Relaxed structures from a DFT study of these cases:
- an O vacancy with 2 Y in place of 2 Hf beside it near the interface of amorphous HfO2 on amorphous InGaZnO4
- an O vacancy near the interface of amorphous HfO2 on amorphous InGaZnO4

They can include metastable forms and reference structures, such as a clean host or a free molecule. Learned potentials proposed many of the starting structures, and made any amorphous part.

A periodic cell (Ga20Hf38In20O159Y2Zn20, charge -1, net moment 1 μB), relaxed in r2SCAN:
259
Lattice="11 0 0 0 11 0 0 0 26.3517" pbc="T T T"
O 7.886 1.071 0.068
O 6.048 8.415 0.121
In 1.726 9.329 0.231
O 5.195 0.097 0.476
O 4.363 5.728 0.466
Ga 0.872 4.356 0.721
O 3.427 8.276 0.692
In 9.55 2.171 0.901
O 10.39 5.621 0.916
Zn 5.24 2.039 0.998
O 0.202 7.985 1.126
O 7.623 9.792 1.55
Zn 6.973 7.493 1.59
O 7.176 5.425 1.7
In 4.843 9.57 1.822
O 0.738 10.307 1.845
In 1.878 1.05 1.902
In 9.691 9.574 1.858
O 0.744 2.847 1.982
O 1.837 5.367 2.004
Zn 7.269 0.613 2.068
O 3.656 2.154 2.189
Ga 8.986 5.522 2.243
In 3.629 6.607 2.244
O 8.778 7.464 2.309
O 6.624 2.426 2.359
Ga 0.631 6.769 2.463
O 9.262 0.866 2.649
O 9.222 3.671 2.64
O 5.361 7.753 2.794
O 3.194 10.447 2.827
Zn 2.94 3.772 2.887
Zn 6.193 4.209 2.915
O 1.962 7.826 3.132
O 5.836 10.864 3.386
O 4.5 4.859 3.464
Ga 1.601 9.618 3.562
Zn 4.223 0.939 3.705
O 10.45 5.938 3.654
In 0.094 3.852 3.791
Zn 8.153 2.453 3.852
O 10.327 9.296 3.92
O 1.215 0.627 4.087
O 7.658 5.993 4.526
In 9.12 7.607 4.52
In 10.185 0.378 4.59
O 1.982 3.986 4.579
In 5.785 7.195 4.765
Ga 6.83 10.38 4.825
O 3.661 6.798 4.908
O 6.759 3.277 5.005
O 7.294 8.658 4.985
O 8.157 0.678 5.214
O 10.168 2.638 5.182
O 3.727 1.737 5.378
O 2.058 9.428 5.413
In 3.644 4.785 5.541
Ga 7.253 4.808 5.877
Zn 5.419 2.155 6.047
In 2.015 0.611 6.072
Ga 2.978 7.988 6.083
O 5.945 0.08 6.296
O 5.627 5.597 6.304
O 9.898 7.508 6.479
O 10.95 10.72 6.478
O 4.747 8.44 6.666
Zn 0.379 8.779 6.767
Ga 10.615 3.044 6.933
Ga 7.725 0.959 7.072
O 0.054 4.758 7.412
O 8.327 4.875 7.37
O 1.809 7.401 7.355
Ga 4.855 10.113 7.432
O 3.262 4.449 7.548
O 0.989 1.908 7.561
Ga 9.741 6.086 7.588
O 6.462 2.237 7.664
Zn 5.528 6.944 7.723
O 3.117 10.68 7.674
O 9.183 2.145 7.751
O 8.439 10.56 8.031
Zn 1.732 5.581 8.071
In 10.383 0.355 8.416
O 7.169 7.247 8.68
O 0.565 9.487 8.809
In 7.778 3.45 8.901
O 5.735 10.379 8.993
Zn 2.066 2.199 9.091
Ga 4.178 4.488 9.241
O 4.452 6.4 9.211
Ga 2.35 9.946 9.232
O 10.18 6.648 9.343
In 7.534 9.175 9.252
Zn 5.485 1.335 9.401
O 3.948 2.621 9.487
O 6.07 4.464 9.936
O 3.63 8.863 9.96
O 2.325 5.36 10.051
Ga 10.86 8.301 10.072
O 2.167 0.429 10.233
O 7.139 1.931 10.236
O 10.081 0.891 10.367
In 6.274 6.569 10.534
Ga 3.112 7.096 10.498
O 8.922 3.933 10.606
O 9.246 9.033 10.584
Ga 9.563 5.638 10.785
O 1.366 2.673 10.868
O 1.382 7.87 11.02
O 6.441 8.736 11.061
Ga 4.872 9.796 11.093
O 5.045 0.618 11.27
In 8.313 0.675 11.337
Zn 0.648 0.735 11.517
In 3.397 1.81 11.541
Zn 6.691 3.318 11.639
Ga 1.651 4.324 11.572
O 8.123 6.396 11.671
O 4.505 6.733 11.814
O 10.95 5.142 11.868
O 3.506 3.923 11.968
In 8.571 8.468 12.547
O 0.484 10.047 12.529
In 9.699 3.283 12.651
O 4.157 9.407 12.778
O 7.842 2.149 12.87
Ga 4.335 5.244 12.858
Ga 1.122 8.364 12.914
O 6.062 4.506 13.031
O 7.965 10.49 12.95
O 10.763 1.587 13.208
O 10.398 7.625 13.21
O 2.7 1.04 13.336
O 2.184 6.811 13.426
O 1.329 3.855 13.504
Zn 5.484 8.337 13.513
Zn 7.468 5.857 13.576
O 7.176 7.712 13.85
Zn 10.423 10.671 13.944
Y 0.34 5.774 14.09
Zn 3.216 10.327 14.163
Hf 1.478 2.14 14.467
Hf 7.431 0.833 14.587
O 4.261 5.52 14.69
O 1.83 8.846 14.804
O 5.652 2.212 15.06
O 7.366 5.058 15.344
Hf 3.03 7.159 15.322
O 9.04 10.747 15.296
Hf 5.63 4.191 15.366
O 4.755 8.213 15.368
O 0.705 0.28 15.501
O 8.455 2.17 15.629
O 6.117 10.791 15.759
O 2.94 2.632 15.856
O 1.786 5.651 15.941
O 10.217 6.01 15.917
O 0.19 2.745 15.985
O 3.369 10.729 16.067
Y 9.151 4.173 16.287
Hf 10.02 1.104 16.506
Hf 4.543 1.25 16.531
Hf 1.322 9.723 16.747
Hf 5.867 9.026 16.832
O 7.521 7.984 16.991
O 2.429 7.912 17.191
O 10.811 8.264 17.172
O 5.477 4.344 17.325
Hf 0.56 6.375 17.407
Hf 1.795 3.367 17.503
O 10.951 4.343 17.753
O 10.497 10.617 17.825
O 5.883 1.499 18.045
O 5.072 7.443 17.974
O 8.228 4.697 18.114
O 9.382 2.037 18.233
Hf 9.062 8.752 18.175
O 3.515 2.304 18.271
Hf 6.754 6.156 18.267
O 2.274 10.302 18.378
O 7.97 10.414 18.53
O 2.164 5.143 18.621
O 5.112 9.958 18.551
O 1.086 2.002 18.723
Hf 3.533 8.533 19.04
Hf 5.236 3.245 19.145
Hf 9.82 3.83 19.343
O 8.111 7.249 19.3
O 10.583 6.167 19.359
Hf 9.685 0.467 19.606
Hf 6.319 0.274 19.744
Hf 2.582 0.873 19.695
O 5.816 5.327 19.778
O 1.678 7.814 19.753
O 9.999 8.978 19.996
O 6.857 2.54 20.165
O 4.582 1.292 20.389
Hf 1.387 5.793 20.369
O 0.503 0.206 20.633
O 9.698 2.224 20.735
O 8.671 4.819 20.651
O 4.271 7.633 20.703
O 2.99 9.959 20.656
O 4.196 3.83 20.815
O 0.421 4.064 20.773
O 8.126 0.182 20.899
Hf 9.276 6.736 20.976
Hf 0.806 9.163 21.072
O 2.282 2.012 21.413
O 5.992 9.956 21.464
Hf 4.665 5.741 21.62
Hf 7.496 3.579 21.746
O 0.166 7.069 21.798
Hf 0.383 2.249 21.859
O 7.895 7.862 21.901
O 2.546 5.947 22.001
Hf 4.128 2.348 22.334
O 6.511 5.241 22.333
Hf 4.186 9.241 22.273
Hf 7.897 9.816 22.395
O 2.092 8.709 22.642
O 10.068 9.575 22.591
O 4.037 0.242 22.86
O 6.16 2.433 22.898
O 8.966 5.729 22.947
O 5.087 7.413 23.133
O 8.713 2.931 23.233
O 4.147 4.302 23.233
O 0.611 0.828 23.462
O 0.402 3.402 23.529
Hf 1.527 6.978 23.462
Hf 7.241 6.766 23.607
O 8.519 0.169 24.009
O 7.259 8.809 24.136
O 3.261 2.135 24.316
Hf 9.707 4.423 24.337
Hf 10.394 10.441 24.382
O 3.953 9.286 24.546
O 6.123 0.329 24.58
Hf 7.329 2.002 24.572
O 0.095 6.032 24.632
O 2.945 6.345 24.721
Hf 4.125 0.26 24.882
O 5.875 5.85 24.915
O 0.599 8.648 24.893
Hf 1.204 2.08 25.005
Hf 4.006 4.363 25.198
O 8.445 6.408 25.344
Hf 4.56 7.427 25.343
O 8.246 3.621 25.597
O 5.574 3.083 25.744
Hf 7.258 10.044 25.807
O 10.797 0.832 25.933
O 10.742 3.366 25.931
Hf 10.142 7.292 25.879
O 9.297 9.289 25.921
O 2.261 3.7 26.025
O 2.378 0.396 26.123
Zn 6.866 4.838 26.245

A periodic cell (Ga20Hf38In20O159Y2Zn20), relaxed in r2SCAN:
259
Lattice="11 0 0 0 11 0 0 0 26.3517" pbc="T T T"
O 7.914 1.168 0.062
O 6.011 8.492 0.132
In 1.676 9.43 0.253
O 4.315 5.805 0.386
O 5.204 0.175 0.465
O 3.39 8.378 0.649
Ga 0.79 4.388 0.717
O 10.315 5.636 0.816
Zn 5.194 2.109 1.006
In 9.615 2.111 0.961
O 0.161 8.001 1.174
O 7.62 9.864 1.54
O 7.141 5.464 1.606
Zn 6.878 7.496 1.593
In 4.856 9.638 1.816
In 1.881 1.118 1.917
In 9.649 9.517 1.925
O 0.716 10.348 1.907
O 0.647 2.843 1.951
O 1.764 5.404 2.012
Zn 7.242 0.659 2.12
In 3.571 6.671 2.113
O 3.622 2.276 2.24
Ga 8.953 5.546 2.157
O 8.674 7.456 2.337
O 6.559 2.464 2.379
O 9.18 3.715 2.603
Ga 0.617 6.84 2.559
O 9.212 0.929 2.758
Zn 6.185 4.269 2.837
O 5.248 7.788 2.81
O 3.225 10.588 2.772
Zn 2.968 3.93 2.927
O 2.005 7.869 3.15
O 4.55 5.019 3.432
O 5.824 10.896 3.42
O 10.393 5.953 3.642
Ga 1.753 9.688 3.568
Zn 4.263 1.076 3.741
Zn 8.174 2.455 3.841
In 0.018 3.847 3.786
O 10.141 9.218 3.976
O 1.195 0.571 4.164
O 7.469 5.841 4.519
O 1.908 3.937 4.563
In 8.93 7.524 4.579
In 10.163 0.255 4.667
In 5.534 6.918 4.724
Ga 6.684 10.213 4.886
O 7.047 8.457 5.016
O 6.833 3.041 5.111
O 10.105 2.587 5.169
O 3.445 6.517 5.161
O 8.126 0.388 5.304
O 2.368 9.472 5.333
O 3.716 1.921 5.455
In 3.513 4.465 5.746
Ga 7.17 4.648 5.895
In 2.048 0.483 6.129
Zn 5.485 1.954 6.132
Ga 2.858 7.911 6.144
O 5.7 10.918 6.283
O 5.478 5.264 6.396
O 9.7 7.415 6.565
O 0.001 10.539 6.564
O 4.64 8.232 6.767
Ga 10.601 3.021 6.904
Ga 7.862 0.837 7.081
Zn 0.12 8.647 7.061
O 8.306 4.752 7.33
O 0.01 4.745 7.39
O 0.963 1.83 7.497
O 1.674 7.456 7.47
Ga 4.721 9.921 7.492
O 6.584 2.014 7.726
Ga 9.631 6.009 7.739
Zn 5.385 6.718 7.74
O 9.27 2.015 7.766
O 3.033 4.195 7.825
O 2.994 10.517 7.812
O 8.496 10.48 8.129
Zn 1.617 5.6 8.153
In 10.448 0.311 8.496
Zn 2.216 2.513 8.734
O 7.063 7.048 8.68
In 7.889 3.356 8.892
O 5.766 10.148 8.978
In 7.522 8.966 9.143
O 0.369 9.427 9.091
O 4.099 2.204 9.245
Ga 4.371 4.13 9.339
O 4.374 6.066 9.27
Zn 5.75 1.107 9.381
Ga 2.233 9.66 9.351
O 9.982 6.711 9.456
O 3.732 8.621 9.746
O 6.193 4.266 9.812
O 9.45 3.973 10.134
O 1.825 5.626 10.121
O 7.283 1.91 10.354
Ga 3.09 6.967 10.441
O 2.338 0.043 10.542
O 10.165 0.878 10.539
In 6.218 6.308 10.514
Ga 10.691 8.23 10.514
O 1.385 2.627 10.557
O 8.964 9.363 10.659
Ga 4.831 9.599 10.941
Ga 9.621 5.63 11.043
O 1.564 8.096 11.021
O 6.347 8.444 11.105
O 3.718 3.876 11.168
O 5.264 0.343 11.259
In 8.242 0.415 11.348
In 3.563 1.593 11.292
Ga 1.75 4.238 11.316
Zn 0.766 0.262 11.535
In 10.251 2.711 11.641
O 7.814 5.435 11.71
Zn 6.987 3.324 11.799
O 4.369 6.499 11.866
O 9.945 7.267 12.012
O 10.972 4.667 12.156
In 8.278 8.513 12.504
O 3.763 9.173 12.596
O 0.379 9.727 12.684
O 8.408 2.174 12.772
Ga 4.083 4.873 12.793
Ga 1.859 8.601 12.849
O 0.484 1.616 13.066
O 5.766 4.128 13.117
O 2.359 3.947 13.234
Zn 5.163 7.849 13.225
O 8.028 10.51 13.176
O 3.365 1.039 13.327
Zn 7.214 5.694 13.514
O 2.052 6.915 13.652
O 6.982 7.559 13.687
Zn 10.881 10.854 14.083
Y 0.754 5.298 14.196
Hf 2.058 2.115 14.349
Zn 3.675 10.296 14.263
O 4.272 5.684 14.565
Hf 7.929 1.04 14.668
O 2.064 9.083 14.894
O 4.764 8.372 15.121
O 6.233 2.345 15.168
O 7.153 5.203 15.336
O 9.575 0.103 15.393
Hf 5.426 4.214 15.362
Hf 3.105 7.258 15.435
O 9.077 2.501 15.529
O 1.218 0.538 15.576
O 0.812 3.161 15.597
O 3.583 2.863 15.71
O 10.422 6.1 15.671
O 6.66 10.951 15.886
O 2.013 5.56 16.077
O 4.103 10.721 16.094
Y 9.005 4.534 16.171
Hf 5.053 1.371 16.515
Hf 10.581 1.583 16.628
Hf 5.773 9.244 16.678
Hf 1.195 9.761 16.777
O 7.413 8.119 16.95
O 10.689 8.315 17.133
O 2.244 7.928 17.197
Hf 2.071 3.649 17.328
O 5.44 4.483 17.343
Hf 0.555 6.445 17.372
O 10.941 4.357 17.591
O 4.878 7.561 17.715
O 10.611 10.797 17.773
O 8.168 4.898 18.036
Hf 8.961 8.844 18.143
O 6.065 1.648 18.158
O 1.169 2.03 18.152
O 9.41 2.14 18.214
Hf 6.631 6.306 18.158
O 2.38 10.379 18.212
O 3.591 2.497 18.268
O 2.141 5.288 18.623
O 5.216 10.005 18.572
O 8.008 10.536 18.574
Hf 3.512 8.646 19.003
Hf 5.29 3.412 19.198
O 10.563 6.242 19.238
O 8.025 7.373 19.25
Hf 9.811 3.949 19.261
Hf 9.64 0.569 19.542
Hf 2.612 1.002 19.559
O 5.723 5.548 19.717
O 1.652 7.954 19.743
Hf 6.327 0.32 19.798
O 9.973 9.035 19.944
O 6.897 2.788 20.248
O 4.609 1.406 20.355
Hf 1.344 5.918 20.363
O 0.521 0.333 20.477
O 8.658 4.949 20.539
O 3.001 10.127 20.565
O 9.736 2.33 20.663
O 0.424 4.145 20.663
O 4.253 7.782 20.652
O 4.184 3.96 20.801
O 8.125 0.293 20.929
Hf 9.232 6.85 20.877
Hf 0.754 9.307 21.031
O 2.271 2.118 21.275
O 5.995 10.035 21.485
Hf 4.625 5.882 21.59
O 0.107 7.127 21.744
Hf 0.381 2.345 21.828
Hf 7.575 3.776 21.822
O 7.935 7.946 21.915
O 2.516 6.078 21.967
Hf 4.146 9.371 22.244
Hf 4.134 2.465 22.301
O 6.453 5.385 22.279
Hf 7.896 9.904 22.407
O 10.095 9.672 22.541
O 2.05 8.837 22.576
O 4.037 0.37 22.832
O 6.174 2.59 22.916
O 8.858 5.641 22.879
O 5.029 7.534 23.09
O 8.816 2.901 23.197
O 4.099 4.407 23.199
O 0.599 0.906 23.417
Hf 1.488 7.101 23.432
O 0.446 3.495 23.494
Hf 7.221 6.846 23.591
O 8.529 0.208 24.016
O 7.209 8.895 24.126
O 3.234 2.238 24.283
Hf 9.704 4.474 24.315
Hf 10.407 10.494 24.372
Hf 7.379 2.057 24.526
O 3.937 9.409 24.498
O 6.13 0.418 24.569
O 0.054 6.12 24.553
O 2.897 6.468 24.682
Hf 4.133 0.369 24.871
O 5.842 5.971 24.868
O 0.606 8.716 24.892
Hf 1.192 2.141 24.976
Hf 3.924 4.439 25.16
O 8.445 6.554 25.259
Hf 4.531 7.539 25.281
O 8.133 3.769 25.433
O 5.469 3.188 25.773
Hf 7.26 10.12 25.811
O 10.84 0.825 25.919
O 10.668 3.354 25.902
Hf 10.136 7.351 25.86
O 9.296 9.341 25.909
O 2.183 3.785 26.005
O 2.394 0.492 26.131
Zn 6.731 4.856 26.191

A periodic cell (Ga20Hf38In20O159Y2Zn20), relaxed in r2SCAN:
259
Lattice="11 0 0 0 11 0 0 0 26.3517" pbc="T T T"
O 7.898 1.08 0.061
O 6.052 8.433 0.121
In 1.721 9.348 0.235
O 5.197 0.114 0.473
O 4.37 5.737 0.454
Ga 0.881 4.363 0.721
O 3.426 8.291 0.678
In 9.562 2.181 0.892
O 10.404 5.639 0.919
Zn 5.226 2.056 0.982
O 0.204 7.999 1.129
O 7.638 9.807 1.547
Zn 6.969 7.506 1.591
O 7.181 5.447 1.671
In 4.84 9.582 1.811
In 1.879 1.064 1.899
In 9.693 9.563 1.867
O 0.73 10.323 1.857
O 0.738 2.853 1.981
O 1.839 5.371 2.017
Zn 7.259 0.628 2.051
O 3.654 2.173 2.196
Ga 8.988 5.542 2.237
In 3.621 6.62 2.212
O 6.612 2.448 2.338
O 8.774 7.477 2.322
Ga 0.632 6.781 2.47
O 9.228 3.699 2.629
O 9.239 0.918 2.678
Zn 6.172 4.235 2.849
O 5.342 7.764 2.794
O 3.194 10.46 2.823
Zn 2.953 3.793 2.904
O 1.97 7.837 3.136
O 5.842 10.874 3.386
O 4.511 4.893 3.478
Ga 1.612 9.63 3.571
Zn 4.223 0.948 3.698
O 10.452 5.955 3.668
Zn 8.154 2.46 3.802
In 0.093 3.863 3.788
O 10.309 9.301 3.939
O 1.213 0.624 4.102
O 7.632 5.991 4.485
In 9.104 7.606 4.538
In 10.183 0.384 4.603
O 1.982 3.976 4.594
In 5.747 7.162 4.752
Ga 6.825 10.354 4.819
O 6.794 3.234 5.008
O 3.628 6.777 4.971
O 7.259 8.627 5.008
O 8.167 0.624 5.243
O 10.183 2.648 5.192
O 3.724 1.739 5.383
O 2.064 9.439 5.431
In 3.63 4.76 5.58
Ga 7.257 4.799 5.825
Zn 5.444 2.125 5.994
In 2.009 0.618 6.081
Ga 2.953 7.989 6.121
O 5.944 0.051 6.3
O 5.62 5.55 6.308
O 9.871 7.527 6.52
O 10.943 10.726 6.516
O 4.721 8.42 6.714
Zn 0.352 8.803 6.783
Ga 10.608 3.072 6.937
Ga 7.738 0.932 7.071
O 8.35 4.881 7.302
O 1.776 7.452 7.417
Ga 4.848 10.103 7.437
O 0.055 4.778 7.452
O 0.97 1.912 7.589
O 6.446 2.199 7.646
O 3.235 4.445 7.612
Ga 9.737 6.1 7.634
Zn 5.505 6.9 7.722
O 3.126 10.727 7.707
O 9.184 2.141 7.751
Zn 1.722 5.615 8.113
O 8.449 10.596 8.129
In 10.387 0.413 8.459
O 7.175 7.184 8.662
In 7.717 3.487 8.793
O 0.565 9.58 8.907
O 5.744 10.351 8.999
Zn 2.069 2.256 9.088
O 4.441 6.379 9.243
In 7.546 9.107 9.213
Ga 2.368 9.986 9.247
Ga 4.206 4.457 9.276
Zn 5.536 1.325 9.357
O 10.202 6.681 9.406
O 3.952 2.567 9.485
O 6.083 4.445 9.905
O 3.631 8.873 9.951
O 2.258 5.437 10.102
Ga 10.871 8.338 10.127
O 7.194 1.95 10.19
O 2.216 0.47 10.31
O 8.995 4.004 10.341
O 10.058 0.914 10.497
In 6.276 6.538 10.53
Ga 3.12 7.118 10.529
O 9.224 9.049 10.605
O 1.149 2.804 10.734
Ga 9.592 5.662 10.852
O 6.459 8.696 11.034
O 1.4 7.9 11.068
Ga 4.916 9.772 11.055
In 8.131 0.52 11.295
O 5.203 0.587 11.281
In 3.544 1.767 11.544
Zn 0.771 0.429 11.586
Ga 1.709 4.34 11.558
In 10.129 2.786 11.665
Zn 6.869 3.293 11.661
O 8.103 6.349 11.685
O 3.6 3.894 11.77
O 4.516 6.709 11.84
O 10.824 4.885 11.982
O 0.282 9.86 12.547
In 8.635 8.44 12.589
O 4.17 9.389 12.726
O 8.114 2.145 12.75
Ga 4.363 5.167 12.819
O 6.092 4.453 12.987
Ga 1.086 8.248 12.973
O 7.94 10.441 12.986
O 10.959 1.547 13.133
O 10.394 7.399 13.142
O 2.749 0.97 13.266
O 1.591 3.826 13.434
O 2.167 6.709 13.441
Zn 5.493 8.316 13.469
Zn 7.412 5.88 13.551
O 7.191 7.728 13.857
Zn 10.447 10.74 13.967
Y 0.397 5.59 14.11
Zn 3.287 10.269 14.165
Hf 1.566 2.122 14.431
Hf 7.498 0.869 14.562
O 4.296 5.467 14.647
O 1.845 8.804 14.76
O 5.714 2.201 15.015
O 7.438 5.003 15.253
Hf 3.048 7.099 15.313
O 4.751 8.183 15.322
O 9.088 10.788 15.305
Hf 5.683 4.17 15.353
O 0.772 0.292 15.489
O 8.502 2.188 15.631
O 6.182 10.794 15.727
O 3.024 2.606 15.822
O 0.231 2.81 15.866
O 10.267 5.975 15.893
O 1.839 5.557 15.969
O 3.439 10.693 16.044
Y 9.161 4.171 16.323
Hf 10.093 1.15 16.504
Hf 4.603 1.231 16.508
Hf 1.325 9.701 16.735
Hf 5.867 9.027 16.786
O 7.523 7.994 16.98
O 2.421 7.876 17.152
O 10.818 8.25 17.151
O 5.534 4.362 17.301
Hf 0.587 6.364 17.408
Hf 1.858 3.397 17.455
O 10.989 4.323 17.748
O 10.524 10.619 17.788
O 5.072 7.444 17.939
O 5.92 1.509 18.021
O 8.243 4.727 18.119
O 9.419 2.057 18.213
O 3.555 2.331 18.249
Hf 9.075 8.762 18.159
Hf 6.766 6.18 18.278
O 2.297 10.281 18.343
O 5.138 9.963 18.509
O 8.002 10.43 18.518
O 1.128 1.964 18.592
O 2.197 5.149 18.622
Hf 3.554 8.529 19.023
Hf 5.264 3.252 19.134
O 10.603 6.159 19.344
O 8.133 7.269 19.297
Hf 9.856 3.84 19.353
Hf 9.706 0.462 19.588
Hf 6.344 0.277 19.729
Hf 2.602 0.878 19.653
O 1.696 7.816 19.728
O 5.83 5.339 19.774
O 10.026 9.009 19.968
O 6.883 2.544 20.149
O 4.604 1.296 20.357
Hf 1.411 5.798 20.366
O 0.536 0.218 20.598
O 3.012 9.966 20.625
O 9.737 2.218 20.715
O 8.695 4.823 20.652
O 4.289 7.64 20.684
O 4.227 3.833 20.806
O 0.455 4.057 20.755
O 8.148 0.191 20.885
Hf 9.294 6.741 20.975
Hf 0.831 9.174 21.049
O 2.301 2.017 21.367
O 6.01 9.965 21.442
Hf 4.678 5.75 21.62
Hf 7.498 3.589 21.738
O 0.185 7.079 21.779
Hf 0.409 2.239 21.852
O 7.916 7.874 21.891
O 2.563 5.96 21.995
Hf 4.141 2.352 22.319
O 6.526 5.253 22.328
Hf 4.202 9.253 22.256
Hf 7.914 9.829 22.384
O 2.109 8.724 22.621
O 10.085 9.59 22.574
O 4.053 0.252 22.843
O 6.169 2.436 22.884
O 8.985 5.748 22.94
O 5.098 7.426 23.117
O 8.721 2.942 23.214
O 4.157 4.308 23.221
O 0.635 0.83 23.452
O 0.416 3.404 23.516
Hf 1.54 6.997 23.456
Hf 7.257 6.781 23.598
O 8.532 0.178 23.999
O 7.267 8.821 24.126
O 3.265 2.14 24.299
Hf 9.725 4.427 24.32
Hf 10.407 10.447 24.371
O 3.967 9.297 24.528
O 6.133 0.337 24.577
Hf 7.339 2.009 24.562
O 0.11 6.041 24.621
O 2.958 6.359 24.709
Hf 4.135 0.268 24.871
O 5.885 5.869 24.902
O 0.615 8.656 24.885
Hf 1.217 2.091 24.999
Hf 4.015 4.374 25.188
O 8.457 6.42 25.337
Hf 4.572 7.444 25.327
O 8.262 3.627 25.58
O 5.582 3.095 25.728
Hf 7.275 10.053 25.8
O 10.807 0.842 25.922
O 10.755 3.381 25.923
Hf 10.156 7.298 25.87
O 9.31 9.294 25.91
O 2.274 3.707 26.025
O 2.388 0.406 26.122
Zn 6.89 4.855 26.216
